Relaxed structures from a DFT study of a Si vacancy near the interface of HfO2/SiO2 on Si0.75Ge0.25(001) strained to Si

They can include metastable forms and reference structures, such as a clean host or a free molecule. Learned potentials proposed many of the starting structures, and made any amorphous part.

A periodic cell (Ge22H4Hf33O130Si99), relaxed in r2SCAN:
288
Lattice="10.8885 0 0 0 10.8885 0 1.0626 -0.3853 38.1647" pbc="T T T"
O 2.835 2.793 0.074
O 8.296 8.158 0.118
Si 4.049 3.879 0.22
Si 9.47 9.283 0.196
Si 1.595 1.769 0.326
Si 1.994 7.074 0.299
Si 4.066 9.411 0.288
Si 7.208 6.991 0.403
Si 7.506 1.808 0.479
Si 9.152 3.581 0.474
Ge 2.825 0.089 1.546
Si 0.232 8.155 1.499
Si 8.519 0.066 1.638
Si 5.68 2.776 1.596
Si 3.065 5.518 1.639
Ge 5.589 8.195 1.628
Ge 8.33 5.402 1.724
Ge 0.065 2.763 1.769
Si 1.493 9.563 2.947
Si 4.294 1.4 2.953
Ge 1.551 4.222 3.003
Si 9.819 6.804 2.979
Ge 7.021 9.631 2.969
Si 6.942 4.084 3.104
Si 4.33 6.823 3.099
Si 9.764 1.307 3.183
Si 2.881 8.241 4.314
Si 5.616 0.057 4.379
Si 8.353 2.722 4.444
Ge 2.926 2.766 4.383
Ge 8.396 8.178 4.355
Si 0.249 -0.022 4.488
Si 0.214 5.517 4.46
Si 5.674 5.46 4.454
Si 1.598 6.899 5.74
Si 4.255 9.546 5.732
Si 1.585 1.385 5.83
Si 6.968 1.383 5.772
Si 9.73 4.114 5.808
Si 4.282 4.165 5.778
Si 7.009 6.823 5.795
Si 9.733 9.531 5.791
Ge 3.211 5.814 7.14
Si 5.402 7.973 7.083
Si 2.967 0.026 7.177
Ge 8.284 -0.05 7.156
Si 0.27 2.813 7.188
Ge 5.6 2.754 7.157
Si 8.372 5.496 7.184
Ge 11.084 8.157 7.179
Si 9.731 1.373 8.503
Si 1.704 4.281 8.513
Si 6.847 9.393 8.522
Si 4.287 1.378 8.586
Ge 6.848 4.271 8.576
Si 9.717 6.809 8.599
Ge 1.7 9.434 8.577
Si 5.66 -0.011 9.92
Si 11.066 -0.039 9.904
Ge 8.307 2.741 9.947
Si 2.959 2.837 9.891
Si 11.129 5.473 9.937
Si 8.308 8.167 9.929
Si 5.394 5.672 10.007
Ge 3.206 7.891 9.962
Si 1.547 1.411 11.097
Si 9.711 4.121 11.252
Si 6.946 6.83 11.309
Si 4.367 9.514 11.294
Si 9.668 9.538 11.33
Si 6.983 1.325 11.375
Si 4.292 4.127 11.395
Si 1.579 6.803 11.352
Ge 2.922 0.087 12.483
Ge 11.047 2.653 12.537
Ge 8.323 5.452 12.684
Si 11.076 8.184 12.67
Si 8.325 -0.026 12.799
Si 5.652 2.712 12.76
Si 2.939 5.509 12.757
Ge 5.698 8.212 12.799
Ge 1.527 4.05 13.921
Si 1.617 9.594 13.874
Si 4.26 1.311 14.054
Si 9.76 1.318 14.06
Si 9.723 6.844 14.066
Si 6.973 4.083 14.158
Si 4.224 6.908 14.196
Ge 7.036 9.543 14.392
Si 2.621 2.476 15.242
Si 10.884 5.206 15.245
Si 0.525 0.165 15.312
Si 8.694 2.956 15.33
Si 3.238 8.766 15.354
Si 5.031 10.423 15.409
Si 5.829 5.75 15.45
Si 8.246 7.824 15.636
O 1.557 1.349 15.772
O 9.781 4.102 15.821
O 7.058 6.737 15.888
H 0.762 5.829 16.345
O 3.078 3.268 16.584
O 8.171 2.168 16.665
O 11.155 10.226 16.713
H 5.235 -0.009 16.815
O 2.45 8.646 16.822
O 5.112 5.394 16.872
O 8.895 8.047 17.133
Si 1.252 9.351 17.685
O 6.481 3.541 18.044
Si 2.598 3.357 18.126
Si 7.858 2.696 18.164
O 1.072 3.953 18.23
O 10.03 5.883 18.177
Si 5.316 4.638 18.277
Si 9.781 7.473 18.373
O 11.21 8.23 18.39
O 9.231 3.437 18.659
O 2.688 1.884 18.759
O 3.829 4.202 18.796
Si 10.506 4.46 18.814
O 1.939 10.254 18.839
O 7.437 1.487 19.127
O 5.948 5.562 19.449
Si 2.057 0.74 19.691
O 8.995 7.717 19.8
O 0.56 1.272 20.057
O 6.662 10.054 20.144
Si 7.526 0.531 20.414
O 10.735 4.701 20.386
O 9.123 0.244 20.596
O 2.918 0.545 21.04
Si 6.386 5.173 20.963
Si 10.382 1.019 21.219
O 7.83 4.516 21.234
Si 9.193 7.974 21.392
Hf 5.995 8.783 21.475
O 5.282 4.141 21.593
O 6.382 6.645 21.669
O 10.364 8.938 21.746
O 7.072 1.194 21.807
O 3.248 5.738 21.823
Hf 9.714 4.447 21.99
O 4.144 8.212 22.041
O 10.021 2.4 22.067
O 9.321 6.563 22.245
O 7.853 8.556 22.22
O 2.851 3.121 22.323
Si 3.886 4.346 22.349
O 1.545 7.678 22.311
O 11.035 0.263 22.499
Si 3.009 7.166 22.529
O 5.386 10.261 22.736
Hf 3.144 1.014 22.948
O 11.289 4.797 23.306
Hf 0.689 9.216 23.285
Hf 7.577 6.619 23.494
O 2.58 9.935 23.452
Hf 6.574 0.832 23.695
O 4.9 1.941 23.742
O 1.586 1.795 23.892
O 3.836 4.581 24.008
O 6.465 4.99 23.977
Hf 10.43 1.521 24.12
O 8.855 4.846 24.112
O 8.403 1.962 24.168
O 3.342 7.188 24.205
O 5.875 7.598 24.199
Hf 1.842 3.81 24.332
Hf 4.433 9.175 24.286
O 11.458 7.81 24.82
Hf 10.426 6.015 24.892
O 8.726 7.435 24.947
O 10.631 10.582 24.894
Hf 5.034 5.905 25.142
O 6.215 10.129 25.051
O 3.711 0.32 25.215
Hf 7.498 3.588 25.171
O 10.996 3.056 25.417
O 1.376 5.462 25.625
O 6.575 1.653 25.706
Hf 4.537 2.181 25.878
O 2.712 2.993 26.058
O 5.583 3.994 26.089
Hf 2.151 7.299 26.168
O 3.711 8.754 26.188
O 6.695 6.255 26.48
O 3.755 6.005 26.667
O 8.597 9.752 26.681
O 9.786 5.978 26.767
Hf 6.813 -0.262 26.916
Hf 8.293 7.569 26.942
Hf 10.516 10.401 26.948
O 1.45 0.758 27.007
O 1.276 9.102 27.026
O 7.992 3.74 27.062
Hf 3.015 10.456 27.061
O 9.919 1.435 27.19
Hf 0.935 2.697 27.315
O 4.685 0.872 27.51
O 6.488 8.798 27.714
Hf 6.505 4.899 28.048
O 1.939 6.885 28.229
O 9.969 7.929 28.177
O 7.261 1.115 28.349
O 10.386 3.896 28.358
Hf 8.872 2.478 28.534
O 2.237 3.774 28.478
O 4.9 3.651 28.611
Hf 3.374 5.454 28.651
O 8.019 6.155 28.704
Hf 9.951 5.838 28.908
O 5.22 6.371 29.005
O 2.766 9.703 29.023
O 10.615 10.317 29.032
Hf 0.83 8.495 29.135
Hf 5.593 1.863 29.361
O 0.92 1.85 29.504
Hf 5.759 8.31 29.545
O 7.295 3.453 29.559
O 5.404 10.467 29.816
O 3.724 1.49 30.054
O 11.063 6.922 30.271
O 9.274 1.866 30.429
Hf 2.352 2.953 30.358
O 2.9 5.096 30.539
O 7.376 8.185 30.522
Hf 10.895 0.474 30.741
Hf 3.601 10.345 30.675
O 9.533 4.653 30.888
O 4.396 8.452 31.044
O 0.917 9.346 31.043
O 5.845 2.492 31.393
Hf 7.923 3.229 31.549
O 1.942 0.842 31.758
O 1.048 3.672 31.808
Si 10.569 4.49 32.108
Si 7.704 8.388 32.091
O 3.495 3.364 32.23
O 7.068 4.915 32.226
Hf 11.158 7.854 32.297
O 9.874 0.077 32.431
O 2.386 7.196 32.417
O 9.165 7.827 32.358
O 7.455 9.937 32.459
Hf 2.506 5.168 32.617
Si 4.827 2.586 32.669
O 7.798 1.69 32.78
O 11.227 5.798 32.778
O 6.493 7.576 32.908
O 3.207 9.822 32.854
O 4.259 1.101 33.04
Si 8.4 0.23 33.072
Si 2.745 0.461 33.145
O 4.717 5.928 33.095
Hf 4.048 7.936 33.114
O 9.744 3.573 33.205
Si 6.367 5.923 33.242
O 5.439 3.307 34
O 11.188 8.711 34.085
O 1.922 0.767 34.464
O 2.432 5.181 34.58
O 8.251 0.046 34.695
O 7.177 5.824 34.656
Si 9.97 3.421 34.866
O 3.409 7.596 34.972
O 11.501 2.875 35.195
O 8.782 2.489 35.406
O 9.63 4.899 35.411
O 9.251 7.456 35.393
O 3.483 2.534 35.475
Si 5.11 2.789 35.528
Si 10.748 8.128 35.517
Si 1.949 1.955 35.578
Si 8.482 6.046 35.612
Si 2.431 6.435 35.598
Si 7.799 1.222 35.706
O 6.187 1.555 35.667
O 11.811 6.964 35.877
O 5.444 3.789 36.776
O 10.809 9.207 36.763
O 1.849 1.275 37.045
O 2.841 5.871 37.07
O 7.872 5.969 37.116
O 8.131 0.753 37.206
H 5.769 9.603 37.241
H 10.732 3.614 37.323
O 4.012 7.928 37.982

A periodic cell (Ge22H4Hf33O130Si99, charge -3, net moment 1 μB), relaxed in r2SCAN:
288
Lattice="10.8885 0 0 0 10.8885 0 1.0626 -0.3853 38.1647" pbc="T T T"
O 2.846 2.776 0.061
O 8.317 8.146 0.113
Si 4.046 3.88 0.245
Si 9.482 9.282 0.224
Si 1.604 1.756 0.347
Si 2.007 7.07 0.318
Si 4.081 9.396 0.307
Si 7.211 6.997 0.429
Si 7.499 1.815 0.513
Si 9.14 3.582 0.508
Si 0.25 8.15 1.519
Ge 2.836 0.066 1.564
Si 5.674 2.794 1.626
Si 8.513 0.062 1.654
Si 3.063 5.514 1.668
Ge 5.596 8.194 1.665
Ge 0.072 2.764 1.778
Ge 8.312 5.406 1.757
Si 4.296 1.399 2.96
Ge 1.549 4.211 3.031
Si 9.819 6.804 2.99
Si 1.53 9.527 2.995
Ge 7.032 9.631 3.005
Si 4.334 6.816 3.14
Si 9.767 1.305 3.193
Si 6.908 4.116 3.157
Si 5.604 0.056 4.395
Si 8.341 2.732 4.445
Ge 2.944 2.756 4.397
Si 2.911 8.206 4.411
Ge 8.396 8.153 4.382
Si 0.26 -0.038 4.488
Si 0.214 5.53 4.473
Si 5.641 5.481 4.555
Si 1.586 1.369 5.83
Si 6.97 1.392 5.775
Si 9.717 4.116 5.806
Si 4.18 4.188 5.844
Si 1.64 6.791 5.811
Si 4.343 9.52 5.798
Si 9.75 9.524 5.795
Si 6.973 6.906 5.87
Ge 5.574 2.766 7.141
Si 2.992 0.017 7.165
Ge 8.336 -0.005 7.155
Si 0.222 2.765 7.181
Si 8.361 5.52 7.173
Ge 0.217 8.125 7.166
Si 5.465 8.045 7.297
Ge 3.161 5.739 7.38
Si 9.734 1.379 8.491
Si 1.61 4.187 8.452
Ge 6.809 4.309 8.549
Si 6.938 9.483 8.477
Si 4.29 1.38 8.589
Si 9.72 6.809 8.601
Ge 1.734 9.404 8.554
Si 11.084 -0.055 9.877
Si 5.695 0.004 9.904
Si 2.923 2.829 9.864
Ge 8.287 2.766 9.915
Si 11.125 5.44 9.912
Si 5.295 5.775 9.92
Ge 3.32 7.819 9.888
Si 8.318 8.196 9.909
Si 1.551 1.395 11.085
Si 9.693 4.131 11.236
Si 4.278 4.156 11.334
Si 1.609 6.795 11.29
Si 6.918 6.843 11.252
Si 4.384 9.507 11.252
Si 9.685 9.534 11.316
Si 6.982 1.347 11.362
Ge 2.937 0.072 12.45
Ge 11.035 2.65 12.503
Ge 8.298 5.47 12.642
Si 11.099 8.167 12.629
Si 5.635 2.737 12.717
Si 2.933 5.505 12.731
Si 8.332 -0.019 12.775
Ge 5.705 8.221 12.773
Si 1.629 9.582 13.846
Ge 1.514 4.045 13.895
Si 4.261 1.319 14.02
Si 9.76 1.322 14.045
Si 9.717 6.848 14.031
Si 6.962 4.094 14.125
Si 4.23 6.906 14.17
Ge 7.041 9.548 14.372
Si 2.616 2.472 15.207
Si 10.865 5.203 15.211
Si 0.533 0.16 15.275
Si 8.68 2.963 15.3
Si 3.25 8.763 15.325
Si 5.838 5.755 15.426
Si 5.033 10.431 15.382
Si 8.248 7.83 15.611
O 1.568 1.337 15.764
O 9.76 4.108 15.814
O 7.062 6.741 15.89
H 0.734 5.826 16.321
O 8.144 2.183 16.647
O 3.07 3.274 16.557
O 11.156 10.217 16.683
H 5.223 -0.006 16.794
O 2.462 8.64 16.806
O 5.132 5.38 16.859
O 8.894 8.047 17.125
Si 1.256 9.344 17.646
Si 2.592 3.364 18.092
O 6.467 3.519 18.091
Si 7.855 2.687 18.152
O 1.066 3.958 18.22
O 10.022 5.887 18.187
Si 5.311 4.637 18.266
Si 9.783 7.48 18.358
O 11.218 8.227 18.371
O 9.227 3.431 18.645
O 2.678 1.89 18.728
O 3.818 4.206 18.775
Si 10.499 4.458 18.802
O 1.931 10.254 18.809
O 7.472 1.46 19.115
O 5.931 5.57 19.443
Si 2.052 0.74 19.651
O 9.016 7.738 19.798
O 0.559 1.268 20.04
O 6.669 10.041 20.139
Si 7.543 0.511 20.408
O 10.724 4.682 20.379
O 9.139 0.214 20.601
O 2.927 0.541 20.991
Si 6.379 5.168 20.95
Si 10.395 1.006 21.213
O 7.818 4.492 21.207
Si 9.189 7.968 21.397
Hf 5.986 8.777 21.476
O 5.275 4.136 21.579
O 6.389 6.63 21.669
O 7.092 1.178 21.8
O 3.228 5.722 21.822
O 10.351 8.925 21.796
O 4.131 8.187 21.932
Hf 9.696 4.43 21.979
O 10.023 2.383 22.057
O 9.306 6.543 22.224
O 7.849 8.543 22.219
O 2.838 3.116 22.287
Si 3.879 4.333 22.338
O 1.55 7.682 22.312
O 11.072 0.26 22.485
Si 3.019 7.167 22.507
O 5.376 10.249 22.729
Hf 3.149 1.004 22.893
O 11.269 4.784 23.283
Hf 0.709 9.218 23.301
O 2.613 9.939 23.447
Hf 7.574 6.616 23.501
Hf 6.585 0.819 23.695
O 4.877 1.906 23.68
O 1.613 1.782 23.887
O 3.841 4.548 24
O 6.452 4.984 23.975
Hf 10.444 1.515 24.122
O 8.846 4.843 24.103
O 8.419 1.96 24.169
O 3.367 7.185 24.17
O 5.875 7.603 24.182
Hf 1.828 3.81 24.311
Hf 4.448 9.193 24.327
O 11.459 7.822 24.828
Hf 10.421 6.018 24.876
O 8.743 7.44 24.924
O 10.672 10.587 24.898
O 6.279 10.113 25.023
Hf 5.026 5.909 25.141
Hf 7.485 3.582 25.173
O 3.787 0.275 25.265
O 11.002 3.04 25.404
O 6.534 1.685 25.65
O 1.382 5.465 25.575
Hf 4.502 2.224 25.825
O 2.684 3.029 26.043
O 5.569 4.006 26.105
Hf 2.131 7.292 26.192
O 3.683 8.694 26.171
O 6.711 6.262 26.451
O 3.742 5.993 26.664
O 8.607 9.765 26.694
O 9.833 5.976 26.755
Hf 8.329 7.625 26.938
Hf 6.662 10.612 26.947
Hf 10.513 10.39 26.959
O 1.527 0.756 27.066
O 7.993 3.745 27.055
O 1.304 9.107 27.058
Hf 3.118 10.425 27.112
O 9.962 1.435 27.196
Hf 0.963 2.671 27.319
O 4.653 1.129 27.537
O 6.668 8.696 27.753
Hf 6.532 4.957 28.046
O 1.922 6.865 28.236
O 10.009 7.935 28.163
O 7.25 1.146 28.326
O 10.395 3.889 28.36
Hf 8.87 2.468 28.517
O 2.258 3.763 28.487
O 4.911 3.787 28.682
Hf 3.405 5.451 28.666
O 8.06 6.156 28.704
Hf 9.991 5.838 28.886
O 5.222 6.437 28.99
O 10.619 10.322 29.046
O 2.77 9.703 29.088
Hf 0.845 8.507 29.153
Hf 5.59 1.939 29.32
O 0.921 1.86 29.536
O 7.307 3.472 29.549
Hf 5.776 8.36 29.517
O 5.421 10.506 29.762
O 3.749 1.528 30.087
O 11.062 6.931 30.282
O 9.263 1.865 30.42
Hf 2.352 2.964 30.373
O 2.882 5.117 30.546
O 7.364 8.192 30.545
Hf 3.645 10.384 30.698
Hf 10.893 0.481 30.751
O 9.545 4.651 30.9
O 4.444 8.507 31.078
O 0.881 9.357 31.07
O 5.85 2.538 31.396
Hf 7.923 3.247 31.538
O 1.949 0.85 31.766
O 1.054 3.681 31.833
Si 10.572 4.495 32.126
Si 7.697 8.406 32.106
O 3.498 3.388 32.243
O 7.083 4.942 32.23
Hf 11.149 7.863 32.313
O 2.392 7.216 32.416
O 9.159 7.847 32.375
O 9.874 0.11 32.452
O 7.456 9.959 32.468
Hf 2.506 5.187 32.625
Si 4.835 2.613 32.672
O 7.794 1.713 32.78
O 11.229 5.808 32.789
O 6.497 7.598 32.941
O 3.214 9.842 32.877
O 4.266 1.12 33.029
Si 8.396 0.257 33.084
O 4.726 5.943 33.095
Hf 4.055 7.953 33.12
Si 2.75 0.48 33.155
O 9.75 3.584 33.226
Si 6.376 5.938 33.253
O 5.439 3.325 34.011
O 11.186 8.724 34.099
O 1.923 0.788 34.468
O 2.441 5.197 34.584
O 8.241 0.071 34.705
O 7.182 5.83 34.667
Si 9.97 3.434 34.889
O 3.414 7.607 34.976
O 11.5 2.885 35.213
O 8.774 2.506 35.414
O 9.631 4.915 35.424
O 9.253 7.466 35.395
O 3.479 2.552 35.471
Si 5.105 2.809 35.544
Si 10.751 8.139 35.535
Si 1.951 1.965 35.598
Si 8.482 6.06 35.633
Si 2.439 6.446 35.614
Si 7.791 1.241 35.729
O 6.18 1.569 35.668
O 11.815 6.97 35.872
O 5.438 3.803 36.788
O 10.816 9.21 36.778
O 1.86 1.27 37.05
O 2.844 5.873 37.076
O 7.867 5.989 37.127
O 8.12 0.775 37.224
H 10.687 3.618 37.342
H 5.79 9.581 37.256
O 4.037 7.907 37.976

A periodic cell (Ge22H4Hf33O130Si99, charge -2), relaxed in r2SCAN:
288
Lattice="10.8885 0 0 0 10.8885 0 1.0626 -0.3853 38.1647" pbc="T T T"
O 2.871 2.724 0.046
O 8.353 8.101 0.104
Si 9.509 9.245 0.239
Si 4.071 3.824 0.258
Si 2.033 7.031 0.33
Si 4.104 9.352 0.313
Si 1.623 1.714 0.353
Si 7.244 6.959 0.44
Si 7.52 1.78 0.524
Si 9.159 3.547 0.513
Si 0.283 8.112 1.538
Ge 2.856 0.017 1.574
Si 8.532 0.023 1.661
Si 5.693 2.733 1.652
Si 3.095 5.471 1.671
Ge 5.624 8.153 1.669
Ge 0.096 2.734 1.779
Ge 8.345 5.37 1.774
Si 4.321 1.321 2.992
Ge 1.585 4.173 3.035
Si 9.865 6.761 3.015
Si 1.562 9.483 3.023
Ge 7.056 9.586 3.014
Si 4.364 6.774 3.148
Si 9.794 1.269 3.191
Si 6.931 4.076 3.162
Si 5.627 -0.033 4.447
Ge 2.961 2.699 4.394
Si 8.367 2.692 4.439
Ge 8.438 8.127 4.382
Si 2.951 8.158 4.442
Si 0.278 5.491 4.505
Si 0.284 10.819 4.495
Si 5.669 5.443 4.562
Si 1.617 1.323 5.842
Si 6.998 1.347 5.768
Si 4.229 4.103 5.829
Si 9.759 4.072 5.792
Si 9.783 9.489 5.808
Si 1.692 6.775 5.877
Si 7.051 6.841 5.861
Si 4.358 9.422 5.896
Ge 8.369 -0.018 7.146
Ge 5.63 2.723 7.141
Si 3.01 -0.013 7.201
Si 0.231 2.722 7.173
Si 8.414 5.458 7.165
Ge 0.239 8.108 7.199
Ge 3.16 5.555 7.401
Si 5.632 7.968 7.383
Si 9.714 1.391 8.51
Si 1.566 4.135 8.504
Ge 6.783 4.35 8.522
Si 6.992 9.519 8.533
Si 4.292 1.391 8.594
Si 9.709 6.806 8.604
Ge 1.694 9.443 8.597
Si 5.067 6.119 9.402
Si 5.677 0.024 9.923
Si 11.057 -0.015 9.897
Si 2.932 2.84 9.892
Ge 8.246 2.803 9.889
Si 11.102 5.459 9.93
Si 8.331 8.208 9.941
Ge 3.189 7.936 9.999
Si 1.521 1.44 11.1
Si 6.754 6.866 11.08
Si 9.642 4.159 11.229
Si 4.299 4.346 11.16
Si 1.533 6.839 11.337
Si 4.334 9.581 11.297
Si 9.662 9.58 11.331
Si 6.95 1.403 11.359
Ge 2.893 0.139 12.482
Ge 10.999 2.703 12.509
Ge 8.175 5.531 12.532
Si 5.571 2.853 12.623
Si 2.928 5.544 12.692
Ge 5.677 8.233 12.735
Si 11.04 8.216 12.66
Si 8.296 0.032 12.77
Ge 1.499 4.104 13.882
Si 1.595 9.619 13.864
Si 4.243 1.413 13.989
Si 9.731 1.361 14.049
Si 9.612 6.873 13.97
Si 6.917 4.148 14.072
Si 4.2 6.945 14.159
Ge 7.003 9.58 14.339
Si 2.596 2.526 15.197
Si 10.801 5.258 15.152
Si 0.512 0.211 15.285
Si 8.635 3.021 15.26
Si 3.236 8.813 15.32
Si 5.008 10.497 15.342
Si 5.808 5.791 15.408
Si 8.201 7.864 15.589
O 1.552 1.389 15.763
O 9.72 4.156 15.794
O 7.013 6.787 15.909
H 0.635 5.93 16.26
O 8.079 2.265 16.619
O 3.064 3.303 16.563
O 11.149 10.286 16.713
H 5.215 0.055 16.755
O 2.457 8.694 16.817
O 5.127 5.379 16.852
O 8.88 8.076 17.102
Si 1.247 9.39 17.65
Si 7.836 2.725 18.136
Si 2.579 3.397 18.088
O 6.437 3.537 18.177
O 1.05 3.986 18.207
O 10.01 5.923 18.194
Si 5.286 4.668 18.268
Si 9.769 7.519 18.33
O 11.199 8.274 18.374
O 9.21 3.464 18.642
O 2.666 1.932 18.758
O 3.792 4.249 18.789
Si 10.485 4.487 18.775
O 1.924 10.278 18.841
O 7.502 1.466 19.086
O 5.901 5.616 19.451
Si 2.041 0.772 19.662
O 8.997 7.765 19.788
O 11.43 1.295 20.053
O 6.662 10.075 20.143
Si 7.529 0.554 20.395
O 10.719 4.697 20.365
O 9.112 0.243 20.654
Si 6.37 5.192 20.94
O 2.901 0.581 21.025
Si 10.385 1.033 21.223
O 7.818 4.541 21.228
Si 9.188 7.991 21.377
Hf 5.997 8.788 21.447
O 5.277 4.155 21.59
O 6.369 6.653 21.678
O 7.042 1.234 21.778
O 3.244 5.758 21.826
O 10.347 8.951 21.784
Hf 9.711 4.463 21.962
O 10.023 2.412 22.08
O 4.148 8.229 22.064
O 9.316 6.575 22.232
O 7.842 8.561 22.213
O 2.839 3.144 22.325
Si 3.883 4.363 22.343
O 1.546 7.697 22.317
O 11.062 0.283 22.498
Si 3.009 7.182 22.536
O 5.404 10.261 22.725
Hf 3.13 1.03 22.923
O 11.283 4.808 23.302
Hf 0.691 9.235 23.292
Hf 7.575 6.621 23.482
O 2.589 9.955 23.45
Hf 6.572 0.848 23.667
O 4.888 1.941 23.731
O 1.59 1.812 23.899
O 3.838 4.593 24.005
O 6.464 4.993 23.981
Hf 10.433 1.538 24.117
O 8.853 4.858 24.114
O 8.403 1.968 24.163
O 3.34 7.198 24.211
O 5.878 7.599 24.215
Hf 1.842 3.825 24.328
Hf 4.444 9.185 24.278
O 11.458 7.825 24.826
Hf 10.424 6.027 24.885
O 8.723 7.442 24.943
O 10.636 10.598 24.896
O 6.224 10.142 25.04
Hf 5.038 5.91 25.146
O 3.719 0.321 25.23
Hf 7.5 3.596 25.171
O 10.997 3.065 25.421
O 1.376 5.474 25.621
O 6.573 1.664 25.691
Hf 4.536 2.18 25.872
O 2.716 3.005 26.056
O 5.585 3.998 26.094
Hf 2.156 7.307 26.17
O 3.717 8.76 26.188
O 6.701 6.258 26.487
O 3.756 6.01 26.668
O 8.607 9.758 26.68
O 9.79 5.988 26.765
Hf 6.822 -0.252 26.904
Hf 8.301 7.572 26.939
O 1.462 0.762 27.009
O 1.285 9.109 27.033
Hf 10.527 10.408 26.952
O 7.997 3.744 27.063
Hf 3.027 10.458 27.07
O 9.929 1.44 27.195
Hf 0.945 2.703 27.318
O 4.697 0.881 27.512
O 6.492 8.815 27.713
Hf 6.514 4.901 28.054
O 1.951 6.895 28.232
O 9.975 7.934 28.18
O 7.27 1.125 28.34
O 10.394 3.904 28.355
Hf 8.882 2.483 28.541
O 2.246 3.781 28.476
O 4.91 3.662 28.623
Hf 3.384 5.461 28.658
O 8.026 6.161 28.708
Hf 9.959 5.842 28.914
O 5.229 6.381 29.004
O 2.778 9.711 29.036
O 10.625 10.322 29.034
Hf 0.835 8.497 29.145
Hf 5.605 1.868 29.369
O 0.93 1.857 29.503
O 7.308 3.458 29.564
Hf 5.77 8.32 29.55
O 5.423 10.482 29.826
O 3.733 1.497 30.046
O 11.076 6.917 30.267
O 9.287 1.865 30.427
Hf 2.363 2.959 30.361
O 2.91 5.096 30.539
O 7.385 8.187 30.526
Hf 10.908 0.475 30.749
Hf 3.62 10.354 30.69
O 9.547 4.651 30.891
O 4.412 8.46 31.045
O 0.912 9.343 31.05
O 5.854 2.496 31.396
Hf 7.937 3.23 31.565
O 1.952 0.837 31.754
O 1.059 3.668 31.81
Si 10.58 4.483 32.117
Si 7.718 8.382 32.097
O 3.508 3.362 32.227
O 7.08 4.914 32.233
O 9.18 7.818 32.347
Hf 11.173 7.853 32.325
O 9.887 0.081 32.432
O 2.401 7.193 32.417
O 7.475 9.93 32.464
Hf 2.519 5.164 32.633
Si 4.838 2.583 32.68
O 7.806 1.678 32.769
O 11.242 5.794 32.778
O 6.508 7.571 32.913
O 3.21 9.816 32.853
O 4.266 1.088 33.011
Si 8.414 0.226 33.086
O 4.732 5.926 33.096
Hf 4.057 7.93 33.137
Si 2.75 0.456 33.15
O 9.754 3.564 33.205
Si 6.383 5.918 33.26
O 5.446 3.294 34.009
O 11.189 8.708 34.099
O 1.925 0.759 34.461
O 2.456 5.172 34.58
O 8.268 0.043 34.702
O 7.191 5.821 34.666
Si 9.982 3.409 34.885
O 3.417 7.579 34.972
O 11.513 2.857 35.193
O 8.779 2.481 35.389
O 9.643 4.895 35.398
O 9.262 7.447 35.385
O 3.491 2.517 35.454
Si 10.758 8.117 35.544
O 6.194 1.526 35.645
Si 1.961 1.934 35.602
Si 5.119 2.768 35.551
Si 8.496 6.039 35.639
Si 2.445 6.414 35.624
Si 7.808 1.211 35.73
O 11.819 6.937 35.847
O 5.463 3.755 36.792
O 10.844 9.178 36.785
O 1.875 1.237 37.048
O 2.847 5.842 37.079
O 7.896 5.951 37.132
O 8.14 0.756 37.221
H 10.683 3.576 37.334
H 5.812 9.542 37.263
O 4.068 7.858 37.968
